Relaxed point defects in HgCd3S4 (P-43m)

Each is one defect in a periodic cell, named by the atoms that it adds and removes. Nearby atoms may have rearranged, and its site needn't be the most stable one. Unless it was free, the lattice is the bulk crystal's, which may come from another functional.

One S vacancy (Cd18Hg6S23, charge +2), relaxed in r2SCAN+rVV10:
47
Lattice="-5.8607 -5.8607 5.8607 -5.8607 5.8607 5.8607 -5.8607 0 -11.7214" pbc="T T T"
S -7.351 -1.489 -10.193
S -7.359 1.399 -7.313
Cd -8.441 -2.604 -6.209
Hg -5.808 0.033 -5.774
Cd -8.82 2.878 -5.833
S -10.242 1.433 -4.386
S -7.319 -1.481 -4.339
Cd -11.689 2.875 -2.961
Cd -8.776 0.021 -2.92
Cd -2.942 0.002 -2.946
Cd -5.849 2.921 -2.933
Cd -12.075 -2.605 -2.585
S -7.317 -4.354 -1.46
S -16.056 -1.496 -1.501
S -10.203 -1.48 -1.469
S -4.371 -1.461 -1.475
S -13.164 1.401 -1.489
S -7.344 1.501 -1.483
S -10.302 4.362 -1.45
Cd -8.769 -2.93 0.033
Hg -5.894 -0.023 -0.046
Cd -8.784 2.916 0.028
Hg -11.609 0.043 0.059
S -13.174 -1.487 1.408
S -4.428 1.474 1.425
S -10.224 -4.359 1.488
S -7.332 -1.461 1.474
S -10.201 1.481 1.522
S -7.339 4.403 1.473
Cd -5.867 -2.929 2.889
Cd -3.008 0.043 2.876
Cd -11.672 2.921 2.946
Cd -5.862 2.917 2.885
Cd -8.753 -0.013 2.96
Cd -14.314 -0.346 3.267
S -7.343 -4.35 4.377
S -10.248 -1.472 4.368
S -4.427 -1.462 4.369
S -7.332 1.512 4.385
Hg -6.204 5.502 5.511
Hg -5.878 0.053 5.835
Cd -8.839 -2.937 5.856
Hg -11.689 -0.033 5.873
Cd -8.816 2.924 5.858
S -7.352 -1.462 7.286
S -10.269 1.491 7.317
Cd -8.826 0.037 8.726

One S vacancy (Cd18Hg6S23, charge -2), relaxed in r2SCAN+rVV10:
47
Lattice="-5.8607 -5.8607 5.8607 -5.8607 5.8607 5.8607 -5.8607 0 -11.7214" pbc="T T T"
Cd -8.846 -0.197 -8.689
S -7.466 1.432 -7.275
S -10.153 -1.742 -7.119
Hg -5.775 -0.082 -6.008
Hg -11.668 -0.114 -5.89
Cd -8.89 3.012 -5.884
Cd -8.78 -3.468 -5.425
Hg -11.63 -4.966 -4.959
S -7.273 -1.506 -4.499
S -10.266 1.455 -4.393
Cd -11.928 -3.055 -3.036
Cd -8.753 -0.066 -3.044
Cd -5.84 2.885 -2.975
Cd -11.718 3.017 -2.976
Cd -2.875 0 -2.934
Cd -14.753 0.005 -2.795
S -10.073 4.573 -1.766
S -10.247 -1.646 -1.67
S -4.363 -1.498 -1.484
S -7.343 1.426 -1.516
S -13.124 1.496 -1.518
S -16.279 -1.272 -1.252
Hg -11.707 -0.131 -0.161
Cd -8.82 3.02 -0.163
Cd -8.75 -2.975 -0.062
Hg -5.813 0.014 0.02
S -10.23 1.473 1.332
S -10.216 -4.429 1.42
S -13.146 -1.514 1.432
S -1.475 -1.423 1.44
S -7.333 -1.491 1.464
S -7.334 4.315 1.458
S -4.388 1.454 1.585
Cd -14.65 0.442 2.376
Cd -8.811 0.027 2.882
Cd -11.688 2.916 2.876
Cd -5.9 -2.954 3.021
Cd -5.795 3.028 3.061
S -13.161 1.436 4.322
S -7.331 -4.451 4.435
S -10.255 -1.483 4.36
S -7.313 1.434 4.386
Cd -8.808 -2.986 5.845
Hg -11.74 0.021 5.878
Cd -8.74 2.918 5.898
S -7.47 -1.404 7.344
S -10.261 1.5 7.363

One S vacancy (Cd18Hg6S23, charge +1, atomic moments summing to 0.5 μB), relaxed in r2SCAN+rVV10:
47
Lattice="-5.8607 -5.8607 5.8607 -5.8607 5.8607 5.8607 -5.8607 0 -11.7214" pbc="T T T"
S -7.257 -1.361 -10.273
S -7.381 1.365 -7.299
Cd -8.651 -2.831 -6.146
Cd -8.852 2.938 -5.937
Hg -5.869 -0.041 -5.727
Hg -11.407 -5.474 -5.519
S -7.403 -1.577 -4.379
S -10.239 1.483 -4.389
S -4.374 1.437 -4.346
Cd -8.813 -0.013 -2.952
Cd -11.77 2.937 -2.991
Cd -5.881 2.91 -2.951
Cd -12.005 -2.895 -2.856
Cd -2.877 -0.016 -2.862
S -10.254 -1.607 -1.586
S -7.343 -4.397 -1.496
S -4.419 -1.465 -1.476
S -13.161 1.381 -1.525
S -7.371 1.463 -1.498
S -10.312 4.365 -1.46
S -16.164 -1.357 -1.386
Hg -11.568 -0.042 -0.064
Cd -8.821 -2.985 0.004
Hg -5.869 0.039 0.018
Cd -8.769 2.944 0.012
S -13.167 -1.497 1.371
S -7.363 -1.494 1.428
S -7.32 4.434 1.448
S -10.221 1.452 1.453
S -4.424 1.512 1.513
Cd -5.94 -2.984 2.896
Cd -2.992 -0.061 2.888
Cd -8.767 -0.024 2.931
Cd -11.684 2.892 2.921
Cd -5.865 3.026 2.972
Cd -14.415 -0.31 3.136
S -10.277 -1.476 4.355
S -4.479 -1.494 4.376
S -7.352 1.512 4.368
S -7.275 -4.421 4.46
Cd -8.847 -2.989 5.792
Hg -11.635 0.054 5.879
Hg -5.882 0.09 5.858
Cd -8.733 3.031 5.858
S -7.372 -1.488 7.25
S -10.192 1.539 7.326
Cd -8.846 -0.062 8.756

One S vacancy (Cd18Hg6S23, charge -1, atomic moments summing to 0.6 μB), relaxed in r2SCAN+rVV10:
47
Lattice="-5.8607 -5.8607 5.8607 -5.8607 5.8607 5.8607 -5.8607 0 -11.7214" pbc="T T T"
S -7.26 -1.344 -10.29
Cd -8.837 -0.163 -8.722
S -7.412 1.42 -7.297
S -10.187 -1.691 -7.17
Hg -11.681 -0.059 -5.89
Hg -5.806 -0.102 -5.92
Cd -8.879 2.991 -5.91
Cd -8.885 -3.362 -5.557
Hg -11.362 -5.096 -5.094
S -7.35 -1.567 -4.468
S -4.378 1.434 -4.402
S -10.27 1.475 -4.383
Cd -11.881 -3.087 -3.052
Cd -8.777 -0.053 -3.016
Cd -5.88 2.922 -2.976
Cd -11.762 2.997 -2.953
Cd -2.864 0.027 -2.885
S -10.262 -1.648 -1.656
S -10.132 4.529 -1.694
S -4.373 -1.489 -1.484
S -7.347 1.433 -1.514
S -13.184 1.472 -1.489
S -16.254 -1.269 -1.271
Hg -11.668 -0.103 -0.142
Cd -8.788 3.013 -0.119
Cd -8.777 -2.988 -0.048
Hg -5.83 0.008 0.023
S -13.192 -1.465 1.416
S -10.223 1.472 1.353
S -7.34 -1.514 1.462
S -7.329 4.378 1.461
S -4.405 1.466 1.583
Cd -14.734 0.321 2.491
Cd -8.791 0.019 2.891
Cd -11.686 2.907 2.89
Cd -5.906 -2.984 2.996
Cd -5.818 3.046 3.044
S -13.218 1.432 4.284
S -10.249 -1.488 4.354
S -7.32 1.463 4.39
S -7.26 -4.471 4.511
Cd -8.822 -3.005 5.835
Hg -11.716 0.032 5.843
Cd -8.71 2.985 5.902
S -7.414 -1.465 7.322
S -10.232 1.51 7.331
Cd -8.874 -0.035 8.861

One Hg vacancy (Cd18Hg5S24, charge -2), relaxed in r2SCAN+rVV10:
47
Lattice="-5.8607 -5.8607 5.8607 -5.8607 5.8607 5.8607 -5.8607 0 -11.7214" pbc="T T T"
S -7.359 1.503 -7.346
Cd -8.883 3.006 -5.95
Hg -5.874 0.004 -5.921
Cd -8.883 -3.007 -5.808
S -10.372 -4.509 -4.513
S -7.341 -1.487 -4.407
S -10.242 1.49 -4.383
S -4.377 1.451 -4.385
Cd -11.666 -3.008 -3.024
Cd -11.809 3.005 -3.023
Cd -5.865 -2.929 -2.925
Cd -8.798 -0.003 -2.947
Cd -2.839 0.072 -2.853
S -10.259 -1.487 -1.485
S -4.359 -1.49 -1.49
S -13.206 1.503 -1.499
S -7.324 1.459 -1.469
S -10.236 4.368 -1.499
Cd -8.788 -2.933 -0.001
Hg -11.784 -0.007 -0.029
Hg -5.792 -0.006 0.022
Cd -8.79 2.934 -0.001
S -1.33 -1.33 1.331
S -13.217 -1.49 1.484
S -7.315 -1.486 1.481
S -10.255 1.458 1.468
S -4.37 1.502 1.495
S -7.34 4.37 1.492
Cd -2.843 -0.074 2.844
Cd -14.735 0.072 2.846
Cd -11.714 -2.931 2.922
Cd -8.778 -0.004 2.941
Cd -5.907 -3.009 3.017
Cd -5.767 3.006 3.015
S -10.232 -1.492 4.402
S -4.363 -1.464 4.363
S -13.2 1.45 4.382
S -7.334 1.491 4.377
S -7.201 -4.511 4.508
Cd -8.688 -3.011 5.804
Hg -11.695 0 5.91
Hg -5.859 -0.018 5.858
Cd -8.694 3.006 5.942
S -10.217 1.502 7.339
S -7.353 -1.463 7.355
Cd -8.874 -0.074 8.873
S -10.388 -1.328 10.387

One Hg vacancy (Cd18Hg5S24, charge -1, atomic moments summing to 0.7 μB), relaxed in r2SCAN+rVV10:
47
Lattice="-5.8607 -5.8607 5.8607 -5.8607 5.8607 5.8607 -5.8607 0 -11.7214" pbc="T T T"
S -7.243 -1.331 -10.335
Cd -8.747 -0.031 -8.832
S -7.365 1.51 -7.33
Hg -5.881 -0.002 -5.903
Cd -8.87 3.018 -5.92
Cd -8.868 -3.012 -5.829
S -10.348 -4.517 -4.493
S -13.198 -1.473 -4.38
S -7.356 -1.498 -4.41
S -10.242 1.495 -4.39
S -4.382 1.45 -4.387
Cd -11.678 -3.014 -3.011
Cd -11.766 3.007 -3.007
Cd -5.869 -2.936 -2.932
Cd -8.796 -0.003 -2.944
Cd -2.866 0.049 -2.878
S -10.26 -1.497 -1.497
S -4.375 -1.484 -1.492
S -13.192 1.507 -1.512
S -7.324 1.454 -1.47
S -10.235 4.378 -1.484
Cd -8.788 -2.934 -0.001
Hg -11.763 -0.008 -0.03
Hg -5.81 -0.008 0.024
Cd -8.787 2.924 -0.001
S -13.202 -1.484 1.485
S -7.314 -1.498 1.492
S -10.253 1.456 1.468
S -4.386 1.51 1.504
S -7.339 4.38 1.478
Cd -11.711 -2.934 2.928
Cd -14.709 0.049 2.871
Cd -8.777 -0.003 2.937
Cd -5.896 -3.018 3.004
Cd -5.801 3.017 3.002
S -10.217 -1.499 4.403
S -4.377 -1.476 4.373
S -13.197 1.45 4.385
S -7.33 1.497 4.38
S -7.226 -4.521 4.489
Cd -8.703 -3.013 5.821
Hg -11.69 -0.004 5.891
Hg -5.859 -0.003 5.857
Cd -8.71 3.01 5.906
S -10.207 1.507 7.328
Cd -8.837 -0.046 8.835
S -10.349 -1.321 10.346

One Cd vacancy (Cd17Hg6S24, charge -2), relaxed in r2SCAN+rVV10:
47
Lattice="-5.8607 -5.8607 5.8607 -5.8607 5.8607 5.8607 -5.8607 0 -11.7214" pbc="T T T"
Cd -8.71 0.058 -8.71
S -7.217 1.651 -7.505
S -10.231 -1.45 -7.325
Hg -6.024 0.109 -5.994
Cd -8.723 2.867 -5.932
Cd -8.86 -2.99 -5.786
Hg -11.545 -5.755 -5.733
Hg -11.812 -0.125 -5.721
S -7.329 -1.452 -4.403
S -10.237 1.486 -4.405
S -4.394 1.455 -4.409
S -10.368 -4.207 -4.213
S -13.096 -1.62 -4.231
Cd -5.888 -2.932 -2.95
Cd -14.573 -0.062 -2.969
Cd -8.869 -0.065 -2.894
Cd -2.926 0.021 -2.932
Cd -11.72 2.932 -2.929
S -10.345 -1.624 -1.63
S -7.352 -4.388 -1.472
S -16.109 -1.455 -1.46
S -4.388 -1.483 -1.481
S -13.209 1.489 -1.453
S -7.351 1.474 -1.492
S -10.25 4.411 -1.467
Cd -8.873 -2.876 -0.063
Hg -11.634 -0.126 -0.15
Hg -5.865 0.017 0.011
Cd -8.815 2.934 -0.007
S -7.344 -1.495 1.473
S -13.212 -1.449 1.463
S -1.466 -1.448 1.466
S -10.273 1.457 1.46
S -4.368 1.471 1.474
S -7.328 4.378 1.477
Cd -14.729 0.061 2.847
Cd -11.732 -2.928 2.888
Cd -8.789 0.012 2.927
Cd -5.833 2.928 2.949
Cd -5.853 -2.928 2.972
S -7.325 -4.407 4.413
S -10.233 -1.499 4.384
S -7.314 1.46 4.4
Hg -11.709 0.013 5.839
Cd -8.706 -2.877 5.926
Cd -8.769 2.937 5.872
S -10.234 1.474 7.353

One Cd vacancy (Cd17Hg6S24, charge -1, atomic moments summing to 0.7 μB), relaxed in r2SCAN+rVV10:
47
Lattice="-5.8607 -5.8607 5.8607 -5.8607 5.8607 5.8607 -5.8607 0 -11.7214" pbc="T T T"
S -7.316 -1.445 -10.262
Cd -8.726 0.056 -8.763
S -7.271 1.639 -7.452
S -10.222 -1.435 -7.331
Hg -5.978 0.112 -5.981
Cd -8.758 2.921 -5.889
Cd -8.832 -2.964 -5.821
Hg -11.577 -5.738 -5.742
Hg -11.802 -0.132 -5.728
S -7.323 -1.442 -4.418
S -10.244 1.475 -4.403
S -4.393 1.457 -4.4
S -10.334 -4.202 -4.246
S -13.114 -1.629 -4.248
Cd -5.876 -2.933 -2.956
Cd -14.581 -0.06 -2.963
Cd -5.878 2.927 -2.961
Cd -8.861 -0.068 -2.901
Cd -2.924 0.008 -2.933
Cd -11.719 2.939 -2.93
S -10.331 -1.635 -1.612
S -7.339 -4.381 -1.47
S -4.388 -1.488 -1.482
S -16.121 -1.443 -1.453
S -13.194 1.48 -1.461
S -7.361 1.464 -1.493
S -10.253 4.415 -1.469
Hg -11.636 -0.127 -0.141
Cd -8.851 -2.893 -0.043
Hg -5.865 0.009 0.003
Cd -8.81 2.934 -0.004
S -7.34 -1.495 1.474
S -13.211 -1.432 1.474
S -10.271 1.445 1.45
S -4.385 1.479 1.47
S -7.326 4.373 1.477
Cd -8.792 0.003 2.927
Cd -14.718 0.072 2.879
Cd -5.848 -2.931 2.963
Cd -5.848 2.925 2.959
S -7.326 -4.404 4.402
S -10.238 -1.502 4.383
S -7.316 1.441 4.413
Hg -11.706 0.01 5.846
Cd -8.728 -2.895 5.906
Cd -8.773 2.935 5.869
S -10.225 1.469 7.355

One interstitial S atom (Cd18Hg6S25, charge -2), relaxed in r2SCAN+rVV10:
49
Lattice="-5.8607 -5.8607 5.8607 -5.8607 5.8607 5.8607 -5.8607 0 -11.7214" pbc="T T T"
S -7.389 1.423 -7.361
S -10.212 -1.53 -7.3
Cd -8.664 -3.006 -5.87
Hg -5.881 -0.041 -5.87
Cd -8.873 2.82 -5.903
Hg -11.68 -0.162 -5.764
S -10.444 -4.285 -4.355
S -10.325 1.443 -4.38
S -4.373 1.411 -4.362
S -7.404 -1.248 -4.312
Cd -11.703 3.082 -3.05
Cd -11.842 -2.886 -2.872
Cd -2.935 -0.086 -2.946
Cd -5.825 2.807 -2.877
Cd -8.817 0.161 -2.842
S -13.29 1.599 -1.922
S -4.411 -1.523 -1.494
S -10.215 4.454 -1.515
S -10.272 -1.451 -1.441
S -7.44 -4.264 -1.316
S -7.28 1.448 -1.34
Hg -11.669 -0.052 -0.063
Hg -5.857 -0.126 0.034
Cd -8.696 3.072 -0.028
Cd -8.839 -2.862 0.157
S -13.019 1.313 1.303
S -1.505 -1.37 1.362
S -4.429 1.445 1.5
S -7.212 4.447 1.499
S -13.329 -1.905 1.599
S -7.304 -1.487 1.599
S -9.798 1.614 1.602
Cd -14.586 0.023 2.818
Cd -11.715 2.865 2.819
Cd -2.964 -0.05 2.918
Cd -5.809 -2.976 2.965
Cd -5.876 2.911 2.969
Cd -8.662 0.037 3.073
S -7.403 -4.379 4.324
S -10.255 -1.465 4.372
S -7.212 1.474 4.544
Hg -11.77 0.075 5.742
Hg -5.838 -5.75 5.81
Cd -8.88 -2.999 5.824
Cd -8.783 2.935 5.857
S -7.45 -1.547 7.298
S -10.297 1.501 7.256
Cd -8.88 -0.008 8.679
S -10.255 -1.457 10.244

One interstitial S atom (Cd18Hg6S25, charge -1, atomic moments summing to 0.7 μB), relaxed in r2SCAN+rVV10:
49
Lattice="-5.8607 -5.8607 5.8607 -5.8607 5.8607 5.8607 -5.8607 0 -11.7214" pbc="T T T"
S -7.342 1.405 -7.397
S -10.107 -1.608 -7.282
Cd -8.924 2.759 -5.983
Hg -11.648 -0.199 -5.894
Hg -5.815 -0.067 -5.929
Cd -8.461 -3.093 -5.823
S -10.211 -4.375 -4.44
S -10.377 1.441 -4.422
S -7.388 -1.249 -4.332
S -4.464 1.413 -4.303
Cd -11.776 -3.028 -3.024
Cd -11.726 3.025 -2.991
Cd -2.943 -0.031 -2.905
Cd -8.878 0.15 -2.912
Cd -5.99 2.829 -2.883
Cd -6.004 -2.636 -2.675
S -13.281 1.437 -1.868
S -10.208 -1.602 -1.58
S -10.176 4.484 -1.612
S -7.457 -4.267 -1.325
S -4.394 -1.305 -1.276
S -7.444 1.469 -1.325
Hg -11.722 -0.257 -0.302
Hg -17.512 0.042 -0.064
Cd -8.88 3.066 -0.005
Cd -8.904 -2.926 0.19
Hg -5.968 0.056 0.186
S -12.365 1.362 1.321
S -13.328 -1.823 1.405
S -1.462 -1.398 1.389
S -7.313 4.451 1.476
S -7.405 -1.472 1.607
S -4.421 1.506 1.572
S -9.84 2 2.024
Cd -14.376 0.069 2.727
Cd -2.96 -0.071 2.911
Cd -5.822 -2.922 2.976
Cd -5.983 2.926 2.97
Cd -8.837 -0.012 3.071
S -4.406 4.37 4.317
S -7.351 -4.373 4.364
S -10.36 -1.523 4.387
S -7.28 1.409 4.505
Cd -8.886 -3.005 5.818
Hg -11.787 0.056 5.801
Cd -8.765 2.937 5.85
S -7.389 -1.576 7.258
S -10.319 1.531 7.251
Cd -8.91 -0.064 8.582

S in place of one Hg atom (Cd18Hg5S25, charge +4), loosely relaxed in r2SCAN+rVV10:
48
Lattice="-5.8607 -5.8607 5.8607 -5.8607 5.8607 5.8607 -5.8607 0 -11.7214" pbc="T T T"
S -7.355 1.482 -7.245
Cd -8.667 -2.888 -6.017
S -11.716 -5.826 -5.86
Hg -5.893 -0.003 -5.657
Cd -8.748 2.948 -5.722
S -10.505 -4.63 -4.704
S -7.412 -1.543 -4.356
S -10.269 1.459 -4.435
Cd -3.003 -0.122 -2.98
Cd -8.801 0.01 -2.935
Cd -5.881 2.923 -2.915
Cd -11.839 -2.906 -2.83
Cd -11.508 2.839 -2.802
S -7.348 -4.379 -1.535
S -10.204 -1.561 -1.54
S -13.116 1.438 -1.489
S -7.391 1.507 -1.48
S -4.46 -1.399 -1.43
S -10.306 4.491 -1.428
Cd -8.791 -2.995 -0.008
Hg -11.513 -0.029 -0.002
Hg -6.073 -0.012 0.026
Cd -8.795 2.993 0.002
S -1.163 -1.118 1.14
S -13.129 -1.417 1.435
S -7.294 4.48 1.428
S -10.218 -4.372 1.539
S -7.371 -1.572 1.53
S -10.196 1.505 1.486
S -4.474 1.484 1.481
Cd -5.735 -2.91 2.827
Cd -8.764 0.004 2.915
Cd -11.702 2.931 2.915
Cd -5.999 2.946 2.869
Cd -14.558 -0.137 3.001
Cd -3.101 0.221 3.091
S -10.16 -1.542 4.346
S -4.384 -1.498 4.373
S -7.279 1.455 4.398
S -7.042 -4.629 4.627
Cd -8.92 2.83 5.631
Hg -11.69 -0.032 5.676
Hg -5.882 -0.058 5.884
Cd -8.869 -2.927 5.956
S -10.229 1.452 7.26
S -7.362 -1.514 7.358
Cd -8.704 0.138 8.7
S -10.495 -1.15 10.486

S in place of one Hg atom (Cd18Hg5S25, charge +3, atomic moments summing to 0.7 μB), relaxed in r2SCAN+rVV10:
48
Lattice="-5.8607 -5.8607 5.8607 -5.8607 5.8607 5.8607 -5.8607 0 -11.7214" pbc="T T T"
S -7.298 1.426 -7.257
Cd -8.692 -2.882 -6.013
Cd -8.743 2.943 -5.834
Hg -5.863 -0.021 -5.655
S -10.589 -4.572 -4.613
S -10.233 1.489 -4.422
S -7.416 -1.549 -4.347
Cd -11.843 -2.906 -2.861
Cd -2.96 -0.112 -2.928
Cd -8.82 0.004 -2.923
Cd -11.568 2.921 -2.898
Cd -5.884 2.926 -2.902
S -7.374 -4.371 -1.513
S -10.248 -1.534 -1.518
S -13.137 1.492 -1.549
S -7.384 1.485 -1.472
S -4.451 -1.433 -1.433
S -10.292 4.458 -1.427
Cd -8.831 -2.972 0.001
Hg -11.619 0.019 -0.023
Hg -6.054 -0.05 0.027
Cd -8.792 2.966 0.014
S -1.293 -1.099 1.266
S -13.144 -1.444 1.433
S -4.46 1.435 1.44
S -10.222 1.491 1.477
S -7.305 4.446 1.453
S -10.208 -4.387 1.574
S -7.384 -1.582 1.552
Cd -5.763 -2.932 2.882
Cd -8.797 0 2.931
Cd -11.709 2.913 2.926
Cd -5.896 2.938 2.878
Cd -14.548 -0.151 3.009
Cd -2.999 0.164 2.997
S -10.225 -1.493 4.381
S -4.371 -1.467 4.353
S -7.308 1.481 4.365
S -7.168 -4.54 4.702
Cd -8.838 2.9 5.706
Hg -11.712 0.032 5.787
Hg -5.839 0.039 5.834
S -5.952 -5.752 5.939
Cd -8.891 -2.874 5.971
S -7.294 -1.473 7.29
S -10.191 1.498 7.293
Cd -8.723 0.041 8.719
S -10.122 -1.543 10.119

S in place of one Cd atom (Cd17Hg6S25, charge +4), loosely relaxed in r2SCAN+rVV10:
48
Lattice="-5.8607 -5.8607 5.8607 -5.8607 5.8607 5.8607 -5.8607 0 -11.7214" pbc="T T T"
S -6.997 1.776 -7.585
Cd -8.792 -2.782 -5.931
Cd -8.791 3.083 -5.777
Hg -5.573 -0.264 -5.506
S -10.18 1.467 -4.416
S -13.111 4.34 -4.396
S -7.347 -1.573 -4.315
S -12.829 -1.683 -4.167
S -10.583 -4.081 -4.13
Cd -8.807 -0.056 -2.976
S -11.728 -2.89 -2.926
Cd -14.653 -0.051 -2.874
Cd -2.927 0.097 -2.932
Cd -11.723 2.833 -2.928
Cd -5.961 2.942 -2.775
S -10.613 -1.673 -1.677
S -7.319 -4.371 -1.47
S -4.307 -1.436 -1.471
S -7.428 1.37 -1.458
S -10.329 4.339 -1.466
S -13.268 1.468 -1.443
Cd -8.799 -3.029 0.005
Hg -5.846 -0.046 -0.036
Cd -8.772 2.922 -0.016
Hg -11.987 0.31 0.349
S -7.361 -1.512 1.389
S -10.335 -4.279 1.533
S -10.165 1.456 1.509
S -4.411 1.486 1.475
S -7.407 4.43 1.466
S -13.28 -1.402 1.612
Cd -2.849 0.036 2.737
Cd -5.771 -2.913 2.77
Cd -5.982 2.902 2.848
Cd -8.79 -0.139 2.925
Cd -11.611 2.902 3.014
Cd -14.743 0.047 3.117
S -7.248 -4.275 4.333
S -4.301 -1.411 4.251
S -4.378 4.278 4.32
S -7.418 1.449 4.354
S -10.227 -1.511 4.458
Hg -5.583 0.314 5.5
Hg -6.141 5.605 5.509
Cd -8.812 -3.041 5.84
Hg -11.731 -0.038 5.883
Cd -8.805 2.918 5.878
S -10.159 1.373 7.32

S in place of one Cd atom (Cd17Hg6S25, charge +2), relaxed in r2SCAN+rVV10:
48
Lattice="-5.8607 -5.8607 5.8607 -5.8607 5.8607 5.8607 -5.8607 0 -11.7214" pbc="T T T"
S -7.309 1.715 -7.563
S -10.163 -1.501 -7.392
Hg -11.405 0.241 -6.151
Cd -8.756 -2.958 -5.863
Cd -8.846 3.114 -5.763
Hg -5.531 -0.215 -5.633
S -10.245 -4.398 -4.437
S -7.345 -1.45 -4.42
S -10.201 1.495 -4.376
S -13.141 -1.726 -4.146
S -12.054 -2.949 -2.917
Cd -5.887 -2.917 -2.912
Cd -8.794 -0.03 -2.919
Cd -2.924 0.027 -2.901
Cd -11.773 2.903 -2.932
Cd -5.894 2.953 -2.866
Cd -14.717 0.008 -2.798
S -7.333 -4.375 -1.457
S -10.271 -1.457 -1.464
S -4.37 -1.477 -1.479
S -13.166 1.428 -1.455
S -7.363 1.456 -1.475
S -10.239 4.36 -1.543
Hg -5.903 -0.059 -0.054
Cd -8.8 -2.923 -0.025
Hg -11.625 0.009 0.049
Cd -8.791 2.918 -0.008
S -10.246 -4.314 1.519
S -7.347 -1.483 1.469
S -13.166 -1.422 1.511
S -10.235 1.517 1.516
S -4.482 1.467 1.48
S -7.386 4.414 1.464
Cd -2.968 -0.036 2.755
Cd -5.854 -2.937 2.876
Cd -8.818 -0.037 2.914
Cd -14.655 0.062 2.938
Cd -5.992 2.914 2.909
S -7.309 -4.349 4.385
S -10.229 -1.477 4.435
S -7.392 1.426 4.425
S -4.461 4.325 4.363
Hg -5.855 -5.827 5.843
Cd -8.878 -3.053 5.83
Hg -11.736 -0.004 5.872
Cd -8.819 2.929 5.884
S -7.3 4.376 7.3
S -10.206 1.423 7.356

S in place of one Cd atom (Cd17Hg6S25, charge +3, atomic moments summing to 0.7 μB), loosely relaxed in r2SCAN+rVV10:
48
Lattice="-5.8607 -5.8607 5.8607 -5.8607 5.8607 5.8607 -5.8607 0 -11.7214" pbc="T T T"
S -7.103 1.703 -7.68
S -10.142 -1.467 -7.422
Cd -8.855 -2.9 -5.823
Cd -8.82 3.084 -5.727
Hg -5.593 -0.237 -5.592
S -7.371 -1.513 -4.367
S -10.204 1.468 -4.38
S -13.143 4.304 -4.397
S -10.679 -4.233 -4.269
S -12.936 -1.771 -4.279
S -11.834 -2.992 -3.02
Cd -14.584 -0.088 -2.895
Cd -8.728 0.028 -2.923
Cd -2.973 0.089 -2.938
Cd -11.787 2.81 -2.873
S -7.358 -4.369 -1.451
S -4.347 -1.463 -1.486
S -10.307 4.351 -1.513
S -13.281 1.427 -1.373
S -7.342 1.486 -1.446
S -10.182 -1.346 -1.344
Hg -5.861 -0.044 -0.045
Cd -8.784 2.944 0.003
Cd -8.766 -2.954 0.063
Hg -11.707 0.058 0.116
S -10.354 -4.282 1.508
S -7.292 -1.491 1.475
S -10.214 1.5 1.511
S -4.431 1.48 1.483
S -7.403 4.437 1.49
S -13.283 -1.321 1.568
Cd -2.892 -0.003 2.748
Cd -5.749 -2.96 2.823
Cd -8.774 -0.05 2.909
Cd -5.968 2.913 2.885
Cd -11.809 -2.826 3.009
Cd -14.781 0.122 3.039
Cd -11.707 2.915 2.982
S -7.299 -4.304 4.325
S -4.365 4.295 4.336
S -10.214 -1.465 4.421
S -7.379 1.447 4.404
Hg -5.569 0.242 5.55
Hg -6.129 5.63 5.556
Cd -8.852 -3.022 5.83
Hg -11.752 -0.042 5.861
Cd -8.843 2.902 5.874
S -10.157 1.336 7.336

S in place of one Cd atom (Cd17Hg6S25, charge +1, atomic moments summing to 0.7 μB), relaxed in r2SCAN+rVV10:
48
Lattice="-5.8607 -5.8607 5.8607 -5.8607 5.8607 5.8607 -5.8607 0 -11.7214" pbc="T T T"
S -7.523 1.646 -7.52
S -10.194 -1.544 -7.337
Hg -11.415 0.216 -6.098
Cd -8.697 -2.985 -5.851
Cd -8.851 3.099 -5.785
Hg -11.609 -5.709 -5.733
Hg -5.5 -0.202 -5.676
S -7.304 -1.412 -4.443
S -10.209 1.504 -4.355
S -10.152 -4.311 -4.334
S -13.375 -1.696 -4.174
S -12.346 -2.948 -2.91
Cd -5.885 -2.923 -2.943
Cd -8.757 -0.008 -2.911
Cd -2.902 0.008 -2.895
Cd -11.788 2.933 -2.946
Cd -14.748 0.037 -2.771
S -10.201 4.368 -1.575
S -10.159 -1.524 -1.542
S -4.379 -1.488 -1.491
S -13.126 1.42 -1.463
S -7.317 1.495 -1.495
Hg -11.519 -0.081 -0.077
Hg -5.926 -0.072 -0.063
Cd -8.751 -2.916 -0.039
Cd -8.783 2.914 -0.021
S -13.12 -1.428 1.443
S -10.196 -4.327 1.503
S -7.336 -1.487 1.499
S -4.523 1.442 1.476
S -10.244 1.507 1.477
S -7.368 4.398 1.463
Cd -3.029 -0.082 2.779
Cd -5.894 -2.956 2.934
Cd -11.726 -2.899 2.934
Cd -14.577 0.045 2.896
Cd -8.814 -0.006 2.901
Cd -5.958 2.925 2.94
S -7.319 -4.396 4.432
S -10.231 -1.467 4.4
S -7.381 1.424 4.441
S -13.146 1.467 4.405
S -4.514 4.381 4.419
Cd -8.922 -3.069 5.812
Hg -11.702 -0.009 5.89
Cd -8.81 2.944 5.886
S -7.309 4.411 7.29
S -10.224 1.466 7.371
